Relaxed structures from a DFT study of an O vacancy near the interface of amorphous SiO2 on amorphous InGaZnO4

They can include metastable forms and reference structures, such as a clean host or a free molecule. Learned potentials proposed many of the starting structures, and made any amorphous part.

A reaction's end (Ga20H2In20O149Si35Zn20), relaxed in r2SCAN:
246
Lattice="11 0 0 0 11 0 0 0 26.3236" pbc="T T T"
O 4.778 10.288 0.048
Si 9.318 10.065 0.105
O 7.626 9.955 0.191
O 9.767 0.54 0.416
O 6.743 1.886 0.401
O 1.568 7.479 0.522
Zn 8.856 2.137 0.646
O 4.657 3.727 0.585
Zn 0.46 5.789 0.611
Ga 6.296 0.155 0.738
O 2.185 2.504 0.758
O 2.132 10.433 0.824
In 5.414 5.78 0.9
O 9.55 6.02 1.002
O 6.654 7.448 1.151
O 10.016 9.031 1.171
In 8.642 7.571 1.91
Ga 0.95 8.727 1.913
Zn 3.016 3.89 2.001
In 1.925 1.006 2.223
O 9.069 3.233 2.206
O 1.088 4.741 2.21
O 6.075 10.792 2.5
O 4.334 5.416 2.669
Zn 4.642 9.389 2.724
O 2.735 8.467 2.848
Ga 10.713 3.623 2.885
O 6.035 2.857 3.15
O 10.991 7.479 3.084
O 0.77 10.261 3.144
O 3.536 10.944 3.347
O 0.484 2.03 3.352
Zn 7.895 2.498 3.519
O 3.18 2.557 3.471
Zn 3.706 7.001 3.746
O 8.196 8.563 3.678
Ga 5.597 4.528 3.77
O 7.058 5.642 3.921
Zn 0.832 5.92 3.93
Zn 7.433 10.302 3.875
In 5.065 1.23 4.008
O 8.604 0.816 4.238
Ga 2.271 9.849 4.177
O 5.172 8.23 4.255
O 10.389 4.547 4.51
In 10.682 0.616 4.684
In 9.997 8.182 4.792
O 2.465 6.149 4.942
Zn 6.875 7.428 4.867
Ga 2.613 2.238 5.201
O 6.183 10.914 5.28
O 1.809 0.591 5.425
O 4.814 4.597 5.438
In 8.408 4.954 5.424
O 7.339 3.12 5.532
O 2.741 9.027 5.724
O 10.72 9.816 5.744
O 8.638 6.979 5.862
O 4.324 1.932 5.95
Zn 5.051 9.35 5.972
O 0.255 7.011 6.104
O 10.134 1.883 6.317
O 1.925 3.589 6.313
Zn 10.915 3.671 6.313
Ga 3.224 5.019 6.29
In 7.955 1.236 6.368
Ga 1.952 7.551 6.536
Ga 5.681 3.488 6.702
O 6.272 7.992 6.895
O 9.524 4.778 7.268
In 2.089 10.512 7.276
O 8.304 10.455 7.334
O 3.128 6.435 7.448
O 6.7 4.875 7.548
Ga 10.083 6.616 7.518
Zn 10.145 9.783 7.612
O 4.301 10.205 7.599
Ga 4.573 1.021 7.717
O 6.214 1.855 7.654
O 4.072 3.936 7.909
Ga 7.585 8.851 7.865
Zn 5.741 6.629 8.223
O 1.622 8.629 8.18
O 2.804 1.319 8.265
Zn 10.402 1.662 8.325
O 9.269 8.106 8.303
O 0.382 0.014 8.413
Ga 2.425 3.103 8.426
O 8.534 2.229 8.523
Ga 8.017 4.048 8.601
O 0.588 3.244 8.749
O 0.49 6.15 8.754
In 2.386 7.004 9.428
Ga 6.877 1.55 9.51
O 4.427 7.712 9.458
O 6.896 9.292 9.532
O 5.077 0.816 9.73
Ga 10.872 4.685 9.665
Zn 4.851 4.141 9.839
O 9.049 4.986 9.831
In 4.796 9.708 9.788
O 6.656 3.392 9.992
O 6.53 6.332 10.046
Zn 0.936 9.701 9.965
O 3.1 3.164 10.261
O 2.798 10.194 10.639
O 3.673 5.635 10.659
O 10.289 10.439 10.727
In 3.063 1.204 10.845
In 8.393 9.676 10.886
O 7.688 0.811 11.015
Ga 8.076 6.079 10.97
Ga 5.063 6.898 11.143
O 1.441 8.062 11.114
O 0.605 5.056 11.311
O 9.737 2.686 11.479
Zn 2.473 4.429 11.615
O 9.075 7.467 11.617
Ga 10.465 1.009 11.711
O 1.206 1.586 11.88
O 4.782 8.787 11.92
In 7.697 2.82 11.962
O 7.826 4.889 12.38
In 0.192 6.943 12.355
H 5.577 6.401 12.529
O 5.678 2.712 12.59
Zn 10.813 3.857 12.699
In 2.732 9.017 12.663
O 7.581 9.477 12.79
O 3.596 1.093 12.904
O 9.902 0.068 13.291
H 7.433 5.139 13.256
O 2.254 6.841 13.4
O 2.012 4.165 13.51
Ga 5.759 9.263 13.474
O 5.939 0.172 13.61
Zn 7.903 0.272 13.553
Si 5.04 1.52 13.557
Zn 8.563 7.989 13.574
O 10.303 5.554 13.679
O 10.478 8.446 13.703
O 1.373 10.306 13.759
In 1.775 1.669 13.936
O 8.178 2.122 14.03
Si 2.802 5.49 14.141
Si 10.82 9.974 14.102
O 10.816 2.582 14.159
In 4.989 4.241 14.153
O 4.048 9.275 14.442
O 6.648 7.931 14.521
O 6.671 5.243 14.741
O 4.793 2.292 14.927
Si 9.428 2.56 14.988
Si 9.774 5.485 15.199
Si 6.991 6.638 15.44
O 8.665 6.696 15.398
O 9.1 4.06 15.513
O 10.33 10.136 15.651
O 2.877 5.72 15.764
O 1.971 1.886 15.91
Si 4.045 9.66 16.035
O 0.001 5.673 16.217
O 9.625 1.607 16.279
O 5.346 10.581 16.274
O 7.854 10.77 16.493
O 2.733 10.438 16.552
Si 9.449 0.049 16.655
O 6.423 6.796 16.941
O 4.267 8.344 16.927
O 4.329 3.856 17.009
Si 2.409 0.948 17.112
Si 6.463 0.22 17.223
Si 3.311 5.101 17.206
O 6.25 1.827 17.333
Si 0.421 5.439 17.744
Si 5.168 7.352 17.813
O 3.717 1.477 17.927
Si 4.893 2.572 17.851
O 1.886 4.74 17.896
O 4.148 6.135 18.136
O 1.246 0.891 18.237
O 9.904 10.733 18.166
O 0.475 6.934 18.366
O 10.347 4.534 18.545
O 6.419 10.6 18.724
Si 10.892 0.668 19.056
O 5.786 8.069 19.14
O 10.034 2.016 19.32
O 5.275 3.125 19.335
O 2.533 8.094 19.591
Si 10.239 3.53 19.807
Si 1.106 7.349 19.776
Si 5.847 9.566 19.817
O 4.314 9.899 20.235
O 3.087 3.96 20.494
O 0.248 10.993 20.471
Si 4.68 3.823 20.648
O 0.126 8.366 20.558
O 0.594 3.526 20.674
O 1.348 6.025 20.653
O 9.025 4.027 20.773
O 5.246 5.333 20.837
Si 3.306 8.797 20.835
Si 1.736 4.542 21.129
O 6.674 9.68 21.199
Si 0.597 9.702 21.358
O 4.065 7.639 21.695
O 2.179 9.564 21.708
O 5.004 2.961 21.974
Si 5.003 6.371 22.053
Si 8.799 3.897 22.366
O 6.477 6.89 22.426
O 7.545 2.941 22.656
O 1.869 4.644 22.732
Si 6.724 10.286 22.725
O 6.036 0.751 22.822
O 8.904 7.979 22.844
O 10.827 9.796 22.754
Si 6.08 2.346 23.002
O 8.308 10.538 23.026
O 10.166 3.384 23.051
O 8.518 5.351 23.096
Si 7.841 6.842 23.247
O 4.335 5.528 23.294
Si 9.415 9.431 23.402
O 6.085 9.295 23.808
Si 2.894 5.044 23.902
O 5.689 2.776 24.521
Si 10.592 3.418 24.622
O 2.356 6.358 24.7
O 2.973 3.707 24.828
O 0.761 2.33 24.858
O 7.574 6.92 24.852
O 9.652 9.396 24.99
O 3.017 0.924 25.145
O 2.844 9.085 25.079
O 10.93 4.915 25.197
O 9.162 3.155 25.378
Si 2.269 2.365 25.464
In 8.714 5.251 25.644
In 6.188 8.449 25.647
Si 2.758 7.57 25.702
Si 3.172 10.47 25.905
Si 5.935 3.176 26.073
O 6.854 4.532 26.223
O 4.313 7.261 26.169

A reaction's end (Ga20H2In20O149Si35Zn20), relaxed in r2SCAN:
246
Lattice="11 0 0 0 11 0 0 0 26.3236" pbc="T T T"
O 4.737 10.328 0.024
O 7.619 10.015 0.134
Si 9.311 10.101 0.089
O 9.78 0.571 0.404
O 6.723 1.931 0.416
Zn 0.473 5.807 0.533
O 1.527 7.516 0.483
Zn 8.841 2.153 0.61
O 4.617 3.782 0.577
Ga 6.264 0.191 0.691
O 2.127 2.54 0.693
O 2.086 10.468 0.779
In 5.388 5.838 0.947
O 9.582 6.043 0.992
O 6.673 7.477 1.131
O 9.977 9.058 1.163
Zn 2.979 3.92 1.95
In 8.653 7.561 1.938
Ga 0.866 8.754 1.883
O 9.035 3.319 2.119
In 1.864 1.046 2.158
O 1.07 4.792 2.161
O 6.008 10.835 2.446
Zn 4.556 9.436 2.62
O 4.249 5.466 2.672
Ga 10.672 3.691 2.821
O 2.624 8.501 2.805
O 5.959 2.939 3.12
O 10.894 7.533 3.093
O 0.671 10.298 3.118
O 0.441 2.096 3.294
O 3.469 10.97 3.306
O 3.116 2.564 3.39
Zn 7.821 2.616 3.414
Zn 3.605 7.053 3.715
O 8.124 8.59 3.666
Ga 5.529 4.597 3.77
Zn 0.787 5.973 3.845
Zn 7.408 10.357 3.755
In 4.999 1.283 3.95
O 6.988 5.73 3.871
O 8.522 0.927 4.1
Ga 2.198 9.891 4.119
O 5.062 8.303 4.177
O 10.335 4.63 4.449
In 10.586 0.668 4.574
Zn 6.787 7.502 4.796
In 9.924 8.247 4.816
O 2.361 6.21 4.946
Ga 2.467 2.234 5.099
O 6.196 10.982 5.205
In 8.381 5.04 5.344
O 1.661 0.584 5.372
O 4.739 4.654 5.439
O 7.286 3.245 5.512
O 2.54 9.073 5.693
Zn 5.018 9.457 5.829
O 10.173 10.007 5.778
O 4.16 1.916 5.861
O 8.574 7.034 5.918
In 7.901 1.262 6.212
O 10.072 1.929 6.228
O 1.796 3.6 6.184
Zn 10.818 3.73 6.242
Ga 3.086 4.965 6.226
O 0.171 7.145 6.18
Ga 1.915 7.559 6.51
Ga 5.636 3.563 6.689
O 6.146 8.039 6.776
In 1.95 10.547 7.244
O 9.427 4.835 7.289
O 3.128 6.419 7.399
O 6.126 1.873 7.45
Ga 9.94 6.715 7.521
O 4.207 10.217 7.451
Ga 4.474 1.05 7.59
O 6.532 4.984 7.624
Zn 9.849 9.997 7.678
O 7.858 10.682 7.742
Zn 5.255 6.583 7.794
O 3.974 3.94 7.892
Ga 7.394 8.823 7.88
Zn 10.415 1.747 8.239
O 1.683 8.644 8.238
O 2.737 1.293 8.28
O 9.136 8.244 8.334
O 0.267 0.021 8.447
O 8.533 2.256 8.368
Ga 2.43 3.079 8.537
Ga 7.942 4.053 8.501
O 0.596 3.291 8.772
O 0.308 6.226 8.827
Ga 6.985 1.203 9.08
O 4.413 7.598 9.334
In 2.273 6.93 9.415
In 4.719 9.642 9.529
O 5.107 0.709 9.556
O 6.742 8.897 9.621
O 6.627 3.179 9.748
Ga 10.774 4.695 9.662
Zn 4.934 4.135 9.891
O 8.925 4.784 9.94
Zn 0.994 9.594 9.949
O 3.209 3.095 10.325
O 7.743 0.55 10.665
O 3.485 5.671 10.729
In 8.423 9.491 10.698
O 2.934 10.082 10.734
O 6.254 5.738 10.839
In 3.226 1.113 10.908
O 10.393 10.164 10.891
Ga 4.895 6.89 11.007
O 1.448 7.956 11.16
Ga 8.008 5.699 11.308
O 9.83 2.35 11.433
In 7.79 2.558 11.367
O 0.483 4.911 11.38
Zn 2.353 4.309 11.573
O 9.027 7.173 11.679
Ga 10.676 0.761 11.781
O 1.359 1.473 11.963
O 4.766 8.37 12.107
In 0.183 6.85 12.393
O 6.017 2.466 12.469
Zn 10.326 3.82 12.615
O 8.095 4.34 12.614
O 7.572 9.422 12.644
In 2.724 8.862 12.725
O 3.725 1.227 13.02
O 9.999 0.017 13.427
H 4.401 5.748 13.371
Zn 8.553 7.956 13.437
Zn 7.988 0.158 13.454
Si 5.228 1.512 13.548
O 2.476 4.147 13.524
Ga 5.798 9.194 13.458
O 6.003 0.077 13.636
O 2.142 6.835 13.576
O 10.274 5.492 13.745
O 10.411 8.342 13.745
O 1.422 10.084 13.812
In 1.944 2.013 13.935
Si 3.072 5.585 14.024
O 8.297 1.921 14.236
O 10.91 2.701 14.171
In 6.919 3.574 14.211
Si 10.88 9.835 14.176
O 6.799 7.863 14.478
O 4.163 9.201 14.515
O 5.333 2.422 14.875
Si 9.612 2.419 15.068
O 6.285 5.353 15.227
H 5.306 5.35 15.331
Si 9.787 5.367 15.253
O 9.023 3.924 15.515
O 3.527 5.584 15.614
O 8.629 6.467 15.593
Si 7.05 6.784 15.637
O 10.406 9.971 15.739
O 2.24 2.039 15.917
Si 4.13 9.693 16.07
O 0.053 5.521 16.206
O 9.913 1.493 16.34
O 5.474 10.563 16.312
O 2.824 10.533 16.489
O 7.992 10.752 16.622
Si 9.6 10.942 16.736
Si 2.544 1.024 17.101
O 6.545 7.186 17.085
O 4.234 8.441 17.086
O 4.535 3.777 17.153
Si 3.566 5.052 17.164
Si 6.576 0.176 17.302
O 6.396 1.786 17.444
O 2.07 4.8 17.708
Si 0.572 5.422 17.717
Si 5.186 7.475 17.943
O 3.849 1.422 18.001
Si 5.04 2.503 18.003
O 4.332 6.12 18.113
O 1.329 0.987 18.166
O 10.074 10.664 18.246
O 0.599 6.944 18.276
O 10.555 4.496 18.556
O 6.444 10.555 18.79
Si 0.041 0.681 19.064
O 10.131 1.995 19.331
O 5.742 8.085 19.334
O 5.398 3.03 19.493
O 2.605 8.098 19.613
Si 1.158 7.372 19.723
Si 10.343 3.507 19.824
Si 5.855 9.605 19.945
O 3.139 4.017 20.402
O 4.325 9.937 20.378
O 0.487 0.028 20.458
O 0.168 8.399 20.482
O 1.333 6.009 20.559
O 0.672 3.496 20.728
Si 4.707 3.812 20.714
O 9.079 4.024 20.702
O 5.313 5.304 20.909
Si 3.336 8.775 20.906
Si 1.797 4.568 21.097
Si 0.645 9.701 21.349
O 6.726 9.758 21.279
O 4.068 7.591 21.736
O 2.186 9.469 21.796
O 4.887 2.968 22.073
Si 5.058 6.368 22.104
Si 8.783 3.938 22.294
O 6.509 6.967 22.417
O 7.474 3.042 22.555
O 1.976 4.736 22.678
O 10.798 9.86 22.685
O 8.919 8.044 22.832
Si 6.736 10.351 22.808
O 6.046 0.813 22.886
Si 6.059 2.409 23.036
O 10.122 3.382 22.999
O 8.552 5.409 22.977
O 8.312 10.606 23.124
Si 7.884 6.878 23.223
O 4.423 5.549 23.373
Si 9.429 9.483 23.412
O 6.061 9.339 23.84
Si 2.949 5.072 23.91
O 5.727 2.863 24.549
Si 10.552 3.434 24.569
O 2.377 6.368 24.706
O 0.731 2.353 24.78
O 2.967 3.706 24.782
O 7.612 6.921 24.825
O 2.82 9.108 25.047
O 9.716 9.428 24.988
O 2.981 0.942 25.089
O 10.899 4.93 25.135
O 9.122 3.172 25.327
Si 2.232 2.38 25.407
In 8.699 5.261 25.677
Si 2.745 7.605 25.698
In 6.198 8.455 25.651
Si 3.138 10.498 25.868
Si 5.922 3.236 26.113
O 4.294 7.318 26.194
O 6.844 4.58 26.294

A reaction's end (Ga20H2In20O149Si35Zn20), relaxed in r2SCAN:
246
Lattice="11 0 0 0 11 0 0 0 26.3236" pbc="T T T"
O 4.747 10.31 0.047
Si 9.308 10.083 0.099
O 7.615 9.978 0.161
O 9.756 0.557 0.42
O 6.718 1.907 0.408
O 1.536 7.497 0.517
Zn 8.839 2.152 0.634
O 4.624 3.764 0.58
Zn 0.445 5.797 0.593
Ga 6.277 0.171 0.714
O 2.152 2.524 0.731
O 2.101 10.451 0.811
In 5.389 5.814 0.915
O 9.539 6.037 0.995
O 6.633 7.481 1.158
O 9.99 9.048 1.177
In 8.627 7.576 1.912
Ga 0.918 8.737 1.909
Zn 2.991 3.903 1.981
In 1.905 1.026 2.2
O 9.05 3.254 2.187
O 1.067 4.761 2.202
O 6.058 10.794 2.473
O 4.303 5.434 2.671
Zn 4.621 9.393 2.689
O 2.708 8.476 2.829
Ga 10.686 3.648 2.878
O 6.002 2.87 3.119
O 10.965 7.495 3.092
O 0.744 10.27 3.139
O 0.465 2.052 3.328
O 3.52 10.948 3.322
O 3.151 2.555 3.436
Zn 7.87 2.53 3.497
Zn 3.668 7.015 3.743
O 8.17 8.557 3.679
Ga 5.572 4.537 3.756
Zn 7.419 10.304 3.832
O 7.032 5.653 3.921
Zn 0.812 5.933 3.921
In 5.051 1.232 3.979
O 8.585 0.823 4.196
O 5.137 8.243 4.236
Ga 2.259 9.86 4.155
O 10.353 4.576 4.503
In 10.665 0.623 4.637
Zn 6.844 7.434 4.85
In 9.973 8.189 4.802
O 2.436 6.164 4.949
Ga 2.575 2.236 5.168
O 6.176 10.905 5.245
O 1.778 0.58 5.396
O 4.781 4.592 5.418
O 7.334 3.109 5.474
In 8.356 4.97 5.461
O 2.668 9.029 5.711
O 10.57 9.866 5.764
O 4.286 1.927 5.903
O 8.616 6.994 5.883
Zn 5.03 9.356 5.938
O 0.229 7.043 6.127
In 7.97 1.228 6.308
O 10.15 1.892 6.274
O 1.902 3.59 6.275
Zn 10.9 3.694 6.28
Ga 3.193 5.008 6.277
Ga 1.933 7.55 6.549
Ga 5.657 3.469 6.661
O 6.237 7.971 6.865
O 9.53 4.802 7.292
In 2.025 10.515 7.262
O 6.736 4.863 7.431
O 6.181 1.804 7.54
O 3.066 6.398 7.466
Ga 10.059 6.655 7.534
O 8.165 10.524 7.484
Zn 10.041 9.86 7.636
O 4.257 10.179 7.553
Ga 4.524 0.996 7.657
O 4.079 3.937 7.896
Ga 7.525 8.834 7.859
O 2.769 1.318 8.206
Zn 5.748 6.588 8.193
O 1.639 8.635 8.201
Zn 10.421 1.706 8.296
O 9.233 8.15 8.307
O 0.333 0.018 8.443
O 8.539 2.229 8.4
Ga 2.447 3.096 8.451
Ga 8.017 4.04 8.543
O 0.61 3.274 8.753
O 0.426 6.195 8.811
Ga 6.875 1.43 9.3
In 2.38 6.986 9.45
O 4.443 7.672 9.435
O 6.828 9.086 9.561
O 5.058 0.767 9.652
Ga 10.835 4.695 9.665
O 6.646 3.275 9.822
Zn 4.904 4.197 9.839
In 4.745 9.678 9.753
O 8.997 4.851 9.911
O 6.408 5.996 9.995
Zn 0.957 9.658 9.956
O 3.154 3.147 10.262
O 3.664 5.668 10.748
O 2.795 10.208 10.653
O 7.716 0.678 10.763
In 8.399 9.581 10.806
O 10.342 10.295 10.849
In 3.131 1.2 10.929
Ga 7.898 5.84 11.127
Ga 5.091 6.9 11.122
O 1.419 8.011 11.105
O 0.57 4.995 11.345
O 9.803 2.503 11.41
In 7.763 2.677 11.598
Zn 2.452 4.395 11.591
O 8.944 7.287 11.611
Ga 10.594 0.879 11.781
O 4.694 8.725 11.945
O 1.274 1.598 11.96
In 0.115 6.93 12.347
O 5.836 2.548 12.416
H 6.036 6.609 12.365
O 7.761 4.59 12.501
Zn 10.53 3.872 12.595
In 2.67 8.929 12.718
O 7.535 9.487 12.691
O 3.628 1.234 13.017
O 9.889 0.11 13.386
Zn 7.888 0.23 13.536
Si 5.136 1.568 13.532
O 2.366 4.192 13.518
H 4.303 5.766 13.491
O 2.069 6.892 13.481
Zn 8.435 7.929 13.476
Ga 5.717 9.256 13.456
O 5.927 0.144 13.624
O 10.226 5.526 13.669
O 10.322 8.428 13.657
O 1.318 10.171 13.727
In 1.879 2.057 13.959
O 8.168 2.133 14.038
Si 2.954 5.642 14.068
Si 10.78 9.912 14.115
O 10.829 2.735 14.16
In 6.625 3.832 14.198
O 6.675 7.993 14.517
O 4.043 9.229 14.484
O 5.219 2.457 14.858
Si 9.458 2.545 14.98
Si 9.703 5.468 15.188
O 6.181 5.443 15.273
O 8.583 6.634 15.415
O 8.936 4.04 15.458
Si 6.933 6.797 15.589
O 3.125 5.685 15.672
O 10.311 10.06 15.677
O 2.111 2.003 15.932
Si 4.026 9.681 16.058
O 9.687 1.573 16.237
O 10.954 5.585 16.184
O 5.334 10.605 16.275
O 2.707 10.493 16.508
O 7.854 10.786 16.51
Si 9.457 0.017 16.655
Si 2.438 0.991 17.112
O 4.346 3.764 17.092
Si 3.451 5.093 17.137
O 6.575 7.261 17.09
O 4.201 8.429 17.054
Si 6.457 0.197 17.25
O 6.272 1.802 17.411
Si 0.481 5.454 17.696
O 1.975 4.834 17.792
Si 4.909 2.527 17.948
Si 5.181 7.462 17.895
O 3.744 1.41 17.998
O 4.313 6.113 18.064
O 1.218 0.965 18.174
O 9.908 10.748 18.174
O 0.5 6.965 18.289
O 10.444 4.537 18.538
O 6.388 10.546 18.735
Si 10.899 0.703 19.037
O 10.029 2.041 19.318
O 5.67 8.079 19.322
O 5.297 3.072 19.431
O 2.539 8.101 19.599
Si 1.093 7.373 19.723
Si 10.267 3.55 19.805
Si 5.799 9.604 19.9
O 4.273 9.957 20.338
O 0.299 0.024 20.436
O 3.08 4.014 20.461
O 0.102 8.396 20.49
O 1.285 6.032 20.593
O 0.605 3.518 20.699
Si 4.661 3.836 20.686
O 9.04 4.072 20.742
O 5.248 5.338 20.874
Si 3.279 8.803 20.868
Si 1.727 4.577 21.109
O 6.665 9.762 21.25
Si 0.567 9.714 21.325
O 4.017 7.636 21.732
O 2.127 9.533 21.736
O 4.918 2.992 22.039
Si 4.99 6.391 22.073
Si 8.774 3.936 22.33
O 6.454 6.945 22.43
O 7.495 3 22.592
O 1.878 4.715 22.706
O 10.762 9.841 22.696
Si 6.69 10.34 22.782
O 6.009 0.805 22.884
O 8.873 8.02 22.853
Si 6.051 2.403 23.022
O 10.125 3.403 23.032
O 8.499 5.386 23.067
O 8.268 10.58 23.112
Si 7.821 6.87 23.244
O 4.345 5.553 23.331
Si 9.39 9.466 23.412
O 6.026 9.332 23.832
Si 2.89 5.065 23.901
O 5.708 2.858 24.54
Si 10.554 3.43 24.601
O 2.34 6.362 24.719
O 0.726 2.344 24.831
O 2.947 3.709 24.798
O 7.552 6.93 24.851
O 9.685 9.416 24.991
O 2.985 0.935 25.125
O 2.817 9.098 25.074
O 10.896 4.924 25.183
Si 2.235 2.376 25.438
O 9.123 3.167 25.357
In 8.691 5.265 25.644
Si 2.734 7.588 25.706
In 6.165 8.463 25.65
Si 3.144 10.486 25.893
Si 5.923 3.213 26.102
O 4.287 7.291 26.185
O 6.851 4.558 26.295

A reaction's end (Ga20H2In20O149Si35Zn20), relaxed in r2SCAN:
246
Lattice="11 0 0 0 11 0 0 0 26.3236" pbc="T T T"
O 4.737 10.328 0.025
O 7.619 10.016 0.134
Si 9.311 10.102 0.088
O 9.78 0.572 0.404
O 6.723 1.932 0.417
Zn 0.473 5.808 0.532
O 1.527 7.516 0.483
Zn 8.842 2.154 0.61
O 4.617 3.783 0.577
Ga 6.264 0.192 0.691
O 2.128 2.54 0.693
O 2.086 10.468 0.779
In 5.389 5.84 0.947
O 9.583 6.044 0.991
O 6.674 7.478 1.13
O 9.977 9.06 1.163
In 8.653 7.562 1.938
Ga 0.866 8.755 1.882
Zn 2.98 3.921 1.95
O 9.035 3.32 2.119
In 1.864 1.046 2.158
O 1.071 4.792 2.161
O 6.008 10.835 2.446
Zn 4.557 9.437 2.62
O 4.25 5.467 2.672
Ga 10.672 3.691 2.821
O 2.625 8.501 2.805
O 5.959 2.939 3.12
O 10.894 7.534 3.093
O 0.671 10.299 3.119
O 0.441 2.097 3.294
O 3.47 10.971 3.306
O 3.116 2.564 3.391
Zn 7.821 2.617 3.413
Zn 3.605 7.053 3.715
O 8.124 8.59 3.666
Ga 5.529 4.597 3.77
Zn 0.787 5.974 3.845
Zn 7.409 10.357 3.754
O 6.988 5.73 3.871
In 5 1.283 3.95
O 8.522 0.927 4.098
Ga 2.198 9.891 4.119
O 5.062 8.303 4.177
O 10.336 4.63 4.448
In 10.586 0.668 4.574
Zn 6.787 7.502 4.796
In 9.924 8.247 4.815
O 2.362 6.21 4.946
Ga 2.468 2.233 5.099
O 6.198 10.982 5.205
In 8.381 5.04 5.344
O 1.661 0.583 5.372
O 4.74 4.654 5.439
O 7.287 3.245 5.511
O 2.54 9.074 5.693
Zn 5.019 9.457 5.829
O 10.165 10.009 5.777
O 4.16 1.914 5.861
O 8.575 7.034 5.918
In 7.901 1.262 6.211
O 10.072 1.93 6.228
O 1.797 3.6 6.184
Zn 10.819 3.73 6.241
Ga 3.087 4.965 6.226
O 0.171 7.147 6.181
Ga 1.915 7.558 6.51
Ga 5.637 3.563 6.689
O 6.147 8.04 6.776
In 1.952 10.547 7.244
O 9.427 4.835 7.289
O 6.127 1.873 7.45
O 3.128 6.418 7.399
Ga 9.94 6.715 7.521
O 4.209 10.217 7.451
Ga 4.475 1.05 7.591
O 6.533 4.984 7.624
Zn 9.849 9.997 7.679
O 7.857 10.683 7.744
Zn 5.256 6.583 7.794
O 3.975 3.94 7.892
Ga 7.394 8.823 7.88
Zn 10.415 1.747 8.238
O 1.684 8.644 8.238
O 2.738 1.292 8.281
O 9.136 8.244 8.334
O 0.267 0.021 8.446
O 8.535 2.256 8.369
Ga 2.431 3.079 8.537
Ga 7.943 4.052 8.501
O 0.597 3.291 8.772
O 0.309 6.226 8.826
Ga 6.988 1.2 9.08
O 4.414 7.598 9.334
In 2.273 6.929 9.415
In 4.72 9.642 9.529
O 5.109 0.708 9.556
O 6.742 8.896 9.622
O 6.627 3.178 9.748
Ga 10.774 4.695 9.661
Zn 4.935 4.134 9.892
O 8.926 4.785 9.939
Zn 0.995 9.594 9.949
O 3.21 3.095 10.325
O 7.744 0.548 10.666
O 3.486 5.671 10.729
In 8.424 9.488 10.7
O 2.934 10.082 10.733
O 6.254 5.738 10.838
In 3.226 1.112 10.907
O 10.394 10.163 10.889
Ga 4.895 6.89 11.007
O 1.448 7.955 11.16
Ga 8.009 5.699 11.308
O 9.83 2.35 11.432
In 7.79 2.557 11.367
O 0.483 4.911 11.379
Zn 2.354 4.308 11.573
O 9.027 7.173 11.679
Ga 10.675 0.76 11.78
O 1.359 1.472 11.962
O 4.766 8.369 12.107
In 0.183 6.85 12.393
O 6.016 2.466 12.468
Zn 10.326 3.819 12.614
O 8.095 4.34 12.614
O 7.572 9.42 12.646
In 2.724 8.862 12.725
O 3.725 1.227 13.019
O 9.998 0.017 13.425
H 4.402 5.747 13.373
Zn 8.553 7.954 13.44
Zn 7.988 0.157 13.453
Si 5.228 1.512 13.547
O 2.476 4.147 13.524
Ga 5.798 9.194 13.458
O 6.003 0.077 13.634
O 2.143 6.834 13.576
O 10.275 5.491 13.744
O 10.411 8.341 13.745
O 1.421 10.083 13.812
In 1.943 2.012 13.935
Si 3.072 5.584 14.025
O 8.297 1.921 14.235
O 10.909 2.7 14.171
In 6.919 3.573 14.21
Si 10.879 9.835 14.175
O 6.797 7.862 14.48
O 4.163 9.202 14.514
O 5.333 2.421 14.874
Si 9.612 2.418 15.066
O 6.286 5.351 15.229
H 5.307 5.347 15.333
Si 9.787 5.366 15.252
O 9.022 3.923 15.514
O 3.526 5.583 15.615
O 8.629 6.467 15.59
Si 7.049 6.782 15.637
O 10.405 9.97 15.738
O 2.241 2.037 15.916
Si 4.13 9.693 16.07
O 0.052 5.52 16.206
O 9.912 1.493 16.34
O 5.473 10.565 16.31
O 2.824 10.531 16.491
O 7.991 10.752 16.623
Si 9.599 10.942 16.736
Si 2.544 1.023 17.101
O 6.547 7.183 17.088
O 4.237 8.44 17.084
O 4.534 3.777 17.154
Si 3.565 5.052 17.165
Si 6.575 0.176 17.301
O 6.396 1.786 17.444
O 2.069 4.8 17.708
Si 0.571 5.422 17.717
Si 5.187 7.474 17.944
O 3.849 1.421 18.001
Si 5.04 2.502 18.003
O 4.331 6.121 18.114
O 1.329 0.987 18.165
O 10.074 10.664 18.245
O 0.598 6.943 18.276
O 10.554 4.495 18.557
O 6.442 10.554 18.789
Si 0.041 0.681 19.063
O 10.131 1.995 19.331
O 5.742 8.084 19.335
O 5.397 3.029 19.494
O 2.604 8.099 19.613
Si 1.157 7.372 19.723
Si 10.342 3.507 19.824
Si 5.854 9.605 19.945
O 3.139 4.016 20.403
O 4.324 9.937 20.378
O 0.488 0.026 20.457
O 0.167 8.399 20.483
O 1.333 6.009 20.558
O 0.672 3.496 20.728
Si 4.706 3.812 20.714
O 9.078 4.024 20.703
O 5.312 5.304 20.909
Si 3.335 8.774 20.906
Si 1.797 4.568 21.098
Si 0.644 9.7 21.349
O 6.726 9.759 21.278
O 4.067 7.59 21.735
O 2.185 9.468 21.797
O 4.887 2.969 22.074
Si 5.058 6.369 22.103
Si 8.783 3.938 22.294
O 6.508 6.968 22.415
O 7.474 3.043 22.556
O 1.976 4.736 22.678
O 10.796 9.862 22.684
O 8.918 8.046 22.832
Si 6.735 10.352 22.808
O 6.045 0.814 22.887
Si 6.059 2.41 23.037
O 10.122 3.383 22.999
O 8.552 5.41 22.976
O 8.311 10.607 23.125
Si 7.883 6.878 23.222
O 4.423 5.549 23.372
Si 9.428 9.484 23.412
O 6.06 9.339 23.839
Si 2.95 5.072 23.91
O 5.727 2.864 24.55
Si 10.552 3.435 24.569
O 2.377 6.368 24.706
O 0.731 2.354 24.78
O 2.968 3.707 24.782
O 7.611 6.922 24.824
O 2.82 9.108 25.047
O 9.716 9.429 24.988
O 2.981 0.943 25.089
O 10.899 4.931 25.135
O 9.122 3.174 25.327
Si 2.232 2.381 25.407
In 8.699 5.262 25.676
Si 2.745 7.606 25.698
In 6.198 8.456 25.65
Si 3.138 10.499 25.869
Si 5.922 3.237 26.113
O 4.294 7.319 26.195
O 6.845 4.581 26.295
